Relaxed structures from a DFT study of an ordered alloy with Y on 1 of 6 Al sites in AlN (P63mc); wurtzite structure, neutral Al5YN6 cell of symmetry P31m, in shear on (10-10) along [-12-10]

They can include metastable forms, forms that only their symmetry keeps from distorting, and reference structures, such as a clean host or a free molecule. Many lattices were held, and may come from another functional.

The crystal with its guest (Al5YN6), relaxed in r2SCAN with the lattice free:
{"group": "P31m", "cell": {"a": 5.593, "c": 5.064}, "sites": [["Al", "2b", "1/3", "2/3", 0.0047], ["Al", "3c", 0, 0.6498, 0.4993], ["N", "1a", 0, 0, 0.5568], ["N", "2b", "1/3", "2/3", 0.6281], ["N", "3c", 0, 0.6126, 0.1301], ["Y", "1a", 0, 0, 0.0276]]}

The crystal with its guest (5 Al, 6 N and 1 Y atoms), relaxed in r2SCAN with its shear strain held at 1.4% and its other strains free:
12
Lattice="-0.0004 -5.0636 0 -0.0783 0.0001 -5.5936 4.8034 0.0001 -2.7968" pbc="T T T"
N 3.128 -3.18 -7.457
Al 3.126 -0.024 -7.459
Al 4.668 -2.528 -6.479
N 4.484 -0.656 -6.375
N 1.553 -2.819 -4.662
Y 1.56 -0.14 -4.662
Al 3.257 -2.528 -3.681
N 3.433 -0.661 -3.577
N -0.022 -3.18 -1.867
Al -0.024 -0.024 -1.864
N 1.59 -0.659 -1.234
Al 1.596 -2.528 -1.027

The crystal with its guest (5 Al, 6 N and 1 Y atoms), relaxed in r2SCAN with its shear strain held at 3.5% and its other strains free:
12
Lattice="-0.0003 -5.0626 0 -0.1957 0.0003 -5.5986 4.7402 0.0002 -2.7993" pbc="T T T"
N 2.976 -3.179 -7.462
Al 2.969 -0.024 -7.466
Al 4.524 -2.527 -6.486
N 4.336 -0.652 -6.379
N 1.461 -2.818 -4.667
Y 1.476 -0.14 -4.668
Al 3.174 -2.528 -3.682
N 3.345 -0.664 -3.578
N -0.054 -3.18 -1.872
Al -0.06 -0.024 -1.866
N 1.551 -0.658 -1.233
Al 1.568 -2.527 -1.027

The crystal with its guest (5 Al, 6 N and 1 Y atoms), relaxed in r2SCAN with its shear strain held at 7% and its other strains free:
12
Lattice="-0.0011 -5.0586 0 -0.3915 0.0008 -5.6169 4.6258 0.0004 -2.8085" pbc="T T T"
N 2.717 -3.176 -7.487
Al 2.702 -0.023 -7.493
Al 4.276 -2.525 -6.507
N 4.079 -0.643 -6.395
N 1.304 -2.815 -4.687
Y 1.333 -0.14 -4.692
Al 3.028 -2.526 -3.69
N 3.19 -0.668 -3.585
N -0.109 -3.177 -1.888
Al -0.12 -0.024 -1.873
N 1.484 -0.658 -1.227
Al 1.517 -2.526 -1.027

The crystal with its guest (5 Al, 6 N and 1 Y atoms), relaxed in r2SCAN with its shear strain held at 10.5% and its other strains free:
12
Lattice="-0.0043 -5.0521 0 -0.5872 0.0023 -5.6439 4.503 0.0012 -2.8219" pbc="T T T"
N 2.451 -3.17 -7.528
Al 2.429 -0.022 -7.534
Al 4.017 -2.521 -6.536
N 3.813 -0.633 -6.416
N 1.143 -2.809 -4.717
Y 1.186 -0.139 -4.728
Al 2.876 -2.523 -3.703
N 3.027 -0.669 -3.595
N -0.164 -3.172 -1.908
Al -0.179 -0.024 -1.884
N 1.415 -0.658 -1.218
Al 1.464 -2.523 -1.027

The crystal with its guest (5 Al, 6 N and 1 Y atoms), relaxed in r2SCAN with its shear strain held at 14% and its other strains free:
12
Lattice="-0.0082 -5.0429 0 -0.783 0.0064 -5.678 4.3722 0.0032 -2.839" pbc="T T T"
N 2.181 -3.158 -7.581
Al 3.75 -2.513 -6.572
N 3.538 -0.62 -6.442
N 0.979 -2.8 -4.757
Y 1.036 -0.137 -4.774
Al 2.717 -2.517 -3.72
N 2.856 -0.667 -3.609
N -0.22 -3.165 -1.934
Al -0.237 -0.024 -1.897
Al 2.935 -0.025 -1.907
N 1.345 -0.655 -1.206
Al 1.408 -2.518 -1.027

The crystal with its guest (5 Al, 6 N and 1 Y atoms), relaxed in r2SCAN with its shear strain held at 17.5% and its other strains free:
12
Lattice="-0.0143 -5.0306 0 -0.9787 0.0114 -5.7148 4.2368 0.0057 -2.8574" pbc="T T T"
N 1.908 -3.143 -7.641
Al 3.476 -2.502 -6.61
N 3.259 -0.606 -6.468
N 0.814 -2.788 -4.799
Y 0.882 -0.132 -4.823
Al 2.552 -2.51 -3.739
N 2.68 -0.662 -3.623
N -0.276 -3.155 -1.962
Al -0.294 -0.025 -1.913
Al 2.849 -0.025 -1.927
N 1.275 -0.652 -1.189
Al 1.35 -2.513 -1.025

The crystal with its guest (5 Al, 6 N and 1 Y atoms), relaxed in r2SCAN with its shear strain held at 21% and its other strains free:
12
Lattice="-0.021 -5.0151 0 -1.1745 0.0201 -5.7507 4.0995 0.01 -2.8753" pbc="T T T"
N 1.633 -3.12 -7.702
Al 3.2 -2.486 -6.645
N 2.979 -0.589 -6.492
Y 0.727 -0.124 -4.873
N 0.648 -2.77 -4.843
Al 2.383 -2.499 -3.758
N 2.499 -0.652 -3.636
N -0.332 -3.142 -1.99
Al -0.35 -0.025 -1.929
Al 2.764 -0.025 -1.947
N 1.204 -0.647 -1.169
Al 1.292 -2.505 -1.021

The crystal with its guest (5 Al, 6 N and 1 Y atoms), relaxed in r2SCAN with its shear strain held at 24.5% and its other strains free:
12
Lattice="-0.0277 -4.9976 0 -1.3702 0.0242 -5.7867 3.9579 0.0121 -2.8933" pbc="T T T"
N 1.359 -3.103 -7.765
Al 2.921 -2.475 -6.678
N 2.697 -0.577 -6.515
N 0.482 -2.754 -4.888
Y 0.566 -0.118 -4.925
Al 2.209 -2.491 -3.776
N 2.311 -0.643 -3.648
N -0.388 -3.128 -2.019
Al 2.676 -0.029 -1.969
Al -0.406 -0.028 -1.947
N 1.132 -0.642 -1.147
Al 1.233 -2.5 -1.016

The crystal with its guest (5 Al, 6 N and 1 Y atoms), relaxed in r2SCAN with its shear strain held at 31.5% and its other strains free:
12
Lattice="-0.0341 -4.9536 0 -1.7617 0.0292 -5.836 3.6743 0.0146 -2.918" pbc="T T T"
N 0.81 -3.063 -7.865
Al 2.357 -2.454 -6.715
N 2.154 -0.558 -6.545
N 0.155 -2.719 -4.963
Y 0.239 -0.108 -5.004
Al 1.85 -2.476 -3.796
N 1.93 -0.621 -3.656
N -0.494 -3.092 -2.072
Al -0.507 -0.038 -1.981
Al 2.509 -0.04 -2.014
N 0.995 -0.625 -1.087
Al 1.112 -2.487 -0.99

The crystal with its guest (5 Al, 6 N and 1 Y atoms), relaxed in r2SCAN with its shear strain held at 28% and its other strains free:
12
Lattice="-0.0336 -4.9765 0 -1.566 0.0281 -5.8154 3.8164 0.0141 -2.9077" pbc="T T T"
N 1.083 -3.082 -7.82
Al 2.639 -2.462 -6.702
N 2.422 -0.565 -6.533
Y 0.404 -0.113 -4.969
N 0.317 -2.737 -4.928
Al 2.03 -2.483 -3.79
N 2.122 -0.632 -3.655
N -0.442 -3.111 -2.047
Al -0.458 -0.032 -1.963
Al 2.591 -0.033 -1.992
N 1.063 -0.634 -1.119
Al 1.173 -2.493 -1.005

The crystal with its guest (Al5YN6), relaxed in PBEsol with the lattice free:
{"group": "P31m", "cell": {"a": 5.603, "c": 5.057}, "sites": [["Al", "2b", "1/3", "2/3", 0.9952], ["Al", "3c", 0, 0.3493, 0.4998], ["N", "1a", 0, 0, 0.4407], ["N", "2b", "1/3", "2/3", 0.3729], ["N", "3c", 0, 0.3846, 0.8709], ["Y", "1a", 0, 0, 0.973]]}

The crystal with its guest (5 Al, 6 N and 1 Y atoms), relaxed in PBEsol with its shear strain held at 1.4% and its other strains free:
12
Lattice="-0.0002 -5.0572 0 -0.0784 0.0001 -5.6036 4.8118 0 -2.8018" pbc="T T T"
N 3.134 -3.171 -7.47
Al 3.132 -0.024 -7.472
Al 4.68 -2.53 -6.494
N 4.506 -0.65 -6.394
N 1.557 -2.828 -4.67
Y 1.562 -0.136 -4.67
Al 3.258 -2.53 -3.69
N 3.425 -0.655 -3.591
N -0.021 -3.171 -1.87
Al -0.024 -0.024 -1.868
N 1.592 -0.653 -1.221
Al 1.599 -2.53 -1.023

The crystal with its guest (5 Al, 6 N and 1 Y atoms), relaxed in PBEsol with its shear strain held at 3.5% and its other strains free:
12
Lattice="-0.0001 -5.0561 0 -0.1961 0.0003 -5.6089 4.7481 0.0002 -2.8045" pbc="T T T"
N 2.982 -3.17 -7.476
Al 2.975 -0.024 -7.48
Al 4.536 -2.529 -6.5
N 4.356 -0.646 -6.399
N 1.465 -2.827 -4.676
Y 1.477 -0.136 -4.677
Al 3.174 -2.53 -3.692
N 3.336 -0.658 -3.593
N -0.053 -3.171 -1.876
Al -0.06 -0.024 -1.87
N 1.554 -0.653 -1.219
Al 1.57 -2.529 -1.023

The crystal with its guest (5 Al, 6 N and 1 Y atoms), relaxed in PBEsol with its shear strain held at 7% and its other strains free:
12
Lattice="-0.0009 -5.0518 0 -0.3922 0.0008 -5.6279 4.6325 0.0004 -2.814" pbc="T T T"
N 2.723 -3.167 -7.503
Al 2.707 -0.024 -7.508
Al 4.285 -2.527 -6.522
N 4.097 -0.638 -6.415
N 1.309 -2.824 -4.697
Y 1.332 -0.137 -4.701
Al 3.027 -2.528 -3.7
N 3.179 -0.661 -3.599
N -0.106 -3.168 -1.892
Al -0.119 -0.025 -1.878
N 1.486 -0.652 -1.213
Al 1.52 -2.527 -1.024

The crystal with its guest (5 Al, 6 N and 1 Y atoms), relaxed in PBEsol with its shear strain held at 10.5% and its other strains free:
12
Lattice="-0.003 -5.0446 0 -0.5883 0.002 -5.6559 4.5075 0.001 -2.828" pbc="T T T"
N 2.457 -3.16 -7.546
Al 2.433 -0.023 -7.549
Al 4.024 -2.523 -6.552
N 3.828 -0.628 -6.437
N 1.149 -2.818 -4.728
Y 1.183 -0.137 -4.738
Al 2.872 -2.524 -3.714
N 3.014 -0.662 -3.609
N -0.16 -3.162 -1.914
Al -0.178 -0.025 -1.889
N 1.417 -0.652 -1.204
Al 1.466 -2.525 -1.023

The crystal with its guest (5 Al, 6 N and 1 Y atoms), relaxed in PBEsol with its shear strain held at 14% and its other strains free:
12
Lattice="-0.0063 -5.0344 0 -0.7844 0.0056 -5.6908 4.3743 0.0028 -2.8454" pbc="T T T"
N 2.187 -3.148 -7.601
Al 3.754 -2.515 -6.588
N 3.55 -0.616 -6.462
N 0.985 -2.808 -4.769
Y 1.031 -0.134 -4.784
Al 2.711 -2.519 -3.732
N 2.841 -0.66 -3.623
N -0.215 -3.154 -1.94
Al -0.237 -0.025 -1.904
Al 2.938 -0.026 -1.911
N 1.346 -0.649 -1.191
Al 1.409 -2.52 -1.023

The crystal with its guest (5 Al, 6 N and 1 Y atoms), relaxed in PBEsol with its shear strain held at 17.5% and its other strains free:
12
Lattice="-0.0122 -5.0207 0 -0.9804 0.01 -5.7282 4.236 0.005 -2.8641" pbc="T T T"
N 1.913 -3.133 -7.662
Al 3.476 -2.504 -6.625
N 3.266 -0.602 -6.488
N 0.82 -2.794 -4.813
Y 0.876 -0.13 -4.834
Al 2.543 -2.512 -3.751
N 2.661 -0.655 -3.636
N -0.269 -3.143 -1.969
Al -0.294 -0.026 -1.92
Al 2.852 -0.027 -1.931
N 1.274 -0.646 -1.174
Al 1.351 -2.514 -1.021

The crystal with its guest (5 Al, 6 N and 1 Y atoms), relaxed in PBEsol with its shear strain held at 21% and its other strains free:
12
Lattice="-0.0186 -5.0029 0 -1.1765 0.0182 -5.7639 4.0957 0.0091 -2.8819" pbc="T T T"
N 1.639 -3.109 -7.724
Al 3.196 -2.488 -6.659
N 2.981 -0.584 -6.51
N 0.654 -2.774 -4.856
Y 0.719 -0.123 -4.884
Al 2.371 -2.502 -3.769
N 2.478 -0.645 -3.649
N -0.324 -3.128 -1.999
Al 2.765 -0.028 -1.952
Al -0.349 -0.027 -1.938
N 1.202 -0.64 -1.154
Al 1.291 -2.507 -1.016

The crystal with its guest (5 Al, 6 N and 1 Y atoms), relaxed in PBEsol with its shear strain held at 28% and its other strains free:
12
Lattice="-0.0302 -4.9556 0 -1.5687 0.0261 -5.826 3.8077 0.0131 -2.913" pbc="T T T"
N 1.087 -3.062 -7.84
Al 2.626 -2.461 -6.71
N 2.417 -0.556 -6.545
Y 0.398 -0.114 -4.981
N 0.322 -2.734 -4.941
Al 2.011 -2.483 -3.795
N 2.096 -0.621 -3.663
N -0.433 -3.089 -2.056
Al -0.455 -0.037 -1.978
Al 2.597 -0.038 -1.997
N 1.059 -0.625 -1.103
Al 1.165 -2.494 -0.997

The crystal with its guest (5 Al, 6 N and 1 Y atoms), relaxed in PBEsol with its shear strain held at 24.5% and its other strains free:
12
Lattice="-0.0262 -4.9818 0 -1.3726 0.0217 -5.7989 3.9508 0.0108 -2.8994" pbc="T T T"
N 1.361 -3.089 -7.787
Al 2.91 -2.476 -6.69
N 2.696 -0.571 -6.53
N 0.487 -2.757 -4.902
Y 0.559 -0.119 -4.936
Al 2.191 -2.493 -3.785
N 2.287 -0.635 -3.659
N -0.379 -3.111 -2.029
Al -0.404 -0.031 -1.957
Al 2.679 -0.032 -1.975
N 1.13 -0.634 -1.131
Al 1.228 -2.501 -1.009

The crystal with its guest (5 Al, 6 N and 1 Y atoms), relaxed in PBEsol with its shear strain held at 31.5% and its other strains free:
12
Lattice="-0.0293 -4.9255 0 -1.7648 0.0274 -5.8464 3.6635 0.0137 -2.9232" pbc="T T T"
N 0.814 -3.036 -7.885
Al 2.341 -2.451 -6.72
N 2.145 -0.547 -6.557
N 0.161 -2.712 -4.976
Y 0.234 -0.11 -5.019
Al 1.827 -2.475 -3.797
N 1.903 -0.607 -3.662
N -0.483 -3.064 -2.082
Al -0.503 -0.046 -2.001
Al 2.518 -0.047 -2.02
N 0.989 -0.613 -1.072
Al 1.102 -2.486 -0.98

The crystal with its guest (Al5YN6), relaxed in RPBE with the lattice free:
{"group": "P31m", "cell": {"a": 5.665, "c": 5.13}, "sites": [["Al", "2b", "1/3", "2/3", 0.0051], ["Al", "3c", 0, 0.6502, 0.4992], ["N", "1a", 0, 0, 0.5594], ["N", "2b", "1/3", "2/3", 0.6279], ["N", "3c", 0, 0.6149, 0.1295], ["Y", "1a", 0, 0, 0.0264]]}

The crystal with its guest (5 Al, 6 N and 1 Y atoms), relaxed in RPBE with its shear strain held at 1.4% and its other strains free:
12
Lattice="-0.0009 -5.1295 0 -0.0793 0 -5.6654 4.8652 0 -2.8327" pbc="T T T"
N 3.168 -3.221 -7.552
Al 4.731 -2.561 -6.564
N 4.553 -0.662 -6.463
N 1.573 -2.87 -4.721
Y 1.579 -0.135 -4.722
Al 3.297 -2.561 -3.729
N 3.466 -0.667 -3.63
N -0.022 -3.221 -1.891
Al -0.025 -0.026 -1.888
Al 3.245 -0.026 -1.889
N 1.61 -0.665 -1.237
Al 1.617 -2.561 -1.037

The crystal with its guest (5 Al, 6 N and 1 Y atoms), relaxed in RPBE with its shear strain held at 3.5% and its other strains free:
12
Lattice="-0.001 -5.1284 0 -0.1983 0.0005 -5.6705 4.8011 0.0002 -2.8353" pbc="T T T"
N 3.014 -3.22 -7.558
Al 3.007 -0.026 -7.562
Al 4.586 -2.56 -6.571
N 4.403 -0.658 -6.468
N 1.479 -2.868 -4.727
Y 1.493 -0.135 -4.728
Al 3.213 -2.56 -3.731
N 3.376 -0.67 -3.631
N -0.055 -3.22 -1.896
Al -0.061 -0.026 -1.89
N 1.571 -0.664 -1.236
Al 1.589 -2.56 -1.037

The crystal with its guest (5 Al, 6 N and 1 Y atoms), relaxed in RPBE with its shear strain held at 7% and its other strains free:
12
Lattice="-0.0025 -5.1246 0 -0.3965 0.0013 -5.6887 4.6857 0.0007 -2.8443" pbc="T T T"
N 2.752 -3.216 -7.584
Al 4.335 -2.557 -6.592
N 4.142 -0.649 -6.484
Y 1.346 -0.135 -4.751
N 1.32 -2.865 -4.747
Al 3.067 -2.558 -3.739
N 3.219 -0.673 -3.637
N -0.11 -3.217 -1.911
Al -0.122 -0.026 -1.896
Al 3.132 -0.026 -1.901
N 1.503 -0.664 -1.23
Al 1.539 -2.558 -1.038

The crystal with its guest (5 Al, 6 N and 1 Y atoms), relaxed in RPBE with its shear strain held at 10.5% and its other strains free:
12
Lattice="-0.0051 -5.1182 0 -0.5948 0.0027 -5.7159 4.5616 0.0014 -2.8579" pbc="T T T"
N 2.483 -3.21 -7.625
Al 4.074 -2.553 -6.622
N 3.873 -0.64 -6.505
N 1.157 -2.86 -4.778
Y 1.196 -0.135 -4.787
Al 2.914 -2.554 -3.752
N 3.054 -0.674 -3.647
N -0.166 -3.213 -1.932
Al -0.182 -0.026 -1.906
Al 3.054 -0.026 -1.914
N 1.433 -0.663 -1.222
Al 1.486 -2.555 -1.038

The crystal with its guest (5 Al, 6 N and 1 Y atoms), relaxed in RPBE with its shear strain held at 14% and its other strains free:
12
Lattice="-0.0097 -5.1093 0 -0.793 0.0059 -5.75 4.4295 0.003 -2.875" pbc="T T T"
N 2.21 -3.2 -7.678
Al 3.803 -2.546 -6.658
N 3.596 -0.629 -6.531
N 0.991 -2.851 -4.817
Y 1.042 -0.133 -4.831
Al 2.753 -2.549 -3.769
N 2.882 -0.673 -3.659
N -0.222 -3.206 -1.958
Al -0.242 -0.026 -1.919
Al 2.97 -0.026 -1.931
N 1.362 -0.661 -1.209
Al 1.43 -2.55 -1.038

The crystal with its guest (5 Al, 6 N and 1 Y atoms), relaxed in RPBE with its shear strain held at 17.5% and its other strains free:
12
Lattice="-0.0155 -5.0975 0 -0.9913 0.0107 -5.787 4.2922 0.0054 -2.8935" pbc="T T T"
N 1.933 -3.186 -7.739
Al 3.527 -2.536 -6.696
N 3.312 -0.615 -6.557
N 0.823 -2.839 -4.861
Y 0.885 -0.129 -4.881
Al 2.587 -2.542 -3.789
N 2.703 -0.668 -3.673
N -0.279 -3.197 -1.986
Al 2.883 -0.027 -1.951
Al -0.3 -0.026 -1.934
N 1.29 -0.659 -1.193
Al 1.373 -2.545 -1.037

The crystal with its guest (5 Al, 6 N and 1 Y atoms), relaxed in RPBE with its shear strain held at 21% and its other strains free:
12
Lattice="-0.023 -5.0828 0 -1.1896 0.0179 -5.8233 4.1521 0.0089 -2.9116" pbc="T T T"
N 1.655 -3.167 -7.801
Al 3.246 -2.521 -6.731
N 3.027 -0.599 -6.58
N 0.654 -2.824 -4.905
Y 0.727 -0.123 -4.933
Al 2.415 -2.532 -3.809
N 2.519 -0.66 -3.685
N -0.336 -3.185 -2.015
Al 2.796 -0.027 -1.971
Al -0.357 -0.026 -1.949
N 1.219 -0.654 -1.174
Al 1.313 -2.538 -1.034

The crystal with its guest (5 Al, 6 N and 1 Y atoms), relaxed in RPBE with its shear strain held at 24.5% and its other strains free:
12
Lattice="-0.0316 -5.0654 0 -1.3878 0.0229 -5.859 4.0083 0.0115 -2.9295" pbc="T T T"
N 1.374 -3.148 -7.864
Al 2.959 -2.508 -6.765
N 2.739 -0.586 -6.601
Y 0.566 -0.117 -4.983
N 0.485 -2.806 -4.949
Al 2.238 -2.524 -3.827
N 2.331 -0.652 -3.697
N -0.393 -3.172 -2.044
Al -0.412 -0.028 -1.967
Al 2.707 -0.029 -1.995
N 1.147 -0.649 -1.151
Al 1.252 -2.532 -1.029

The crystal with its guest (5 Al, 6 N and 1 Y atoms), relaxed in RPBE with its shear strain held at 31.5% and its other strains free:
12
Lattice="-0.0379 -5.0218 0 -1.7843 0.032 -5.9092 3.7198 0.016 -2.9546" pbc="T T T"
N 0.817 -3.103 -7.964
Al 2.388 -2.482 -6.801
N 2.182 -0.563 -6.63
Y 0.237 -0.104 -5.067
N 0.154 -2.767 -5.024
Al 1.874 -2.506 -3.845
N 1.946 -0.627 -3.704
N -0.501 -3.135 -2.096
Al -0.513 -0.037 -2.003
Al 2.537 -0.038 -2.041
N 1.007 -0.633 -1.094
Al 1.129 -2.519 -1.003

The crystal with its guest (5 Al, 6 N and 1 Y atoms), relaxed in RPBE with its shear strain held at 28% and its other strains free:
12
Lattice="-0.0357 -5.045 0 -1.5861 0.0289 -5.8881 3.8641 0.0145 -2.944" pbc="T T T"
N 1.095 -3.125 -7.919
Al 2.674 -2.493 -6.788
N 2.457 -0.573 -6.619
N 0.318 -2.787 -4.99
Y 0.403 -0.111 -5.029
Al 2.058 -2.514 -3.84
N 2.139 -0.639 -3.703
N -0.447 -3.155 -2.072
Al -0.464 -0.031 -1.984
Al 2.62 -0.032 -2.018
N 1.076 -0.642 -1.124
Al 1.191 -2.525 -1.018
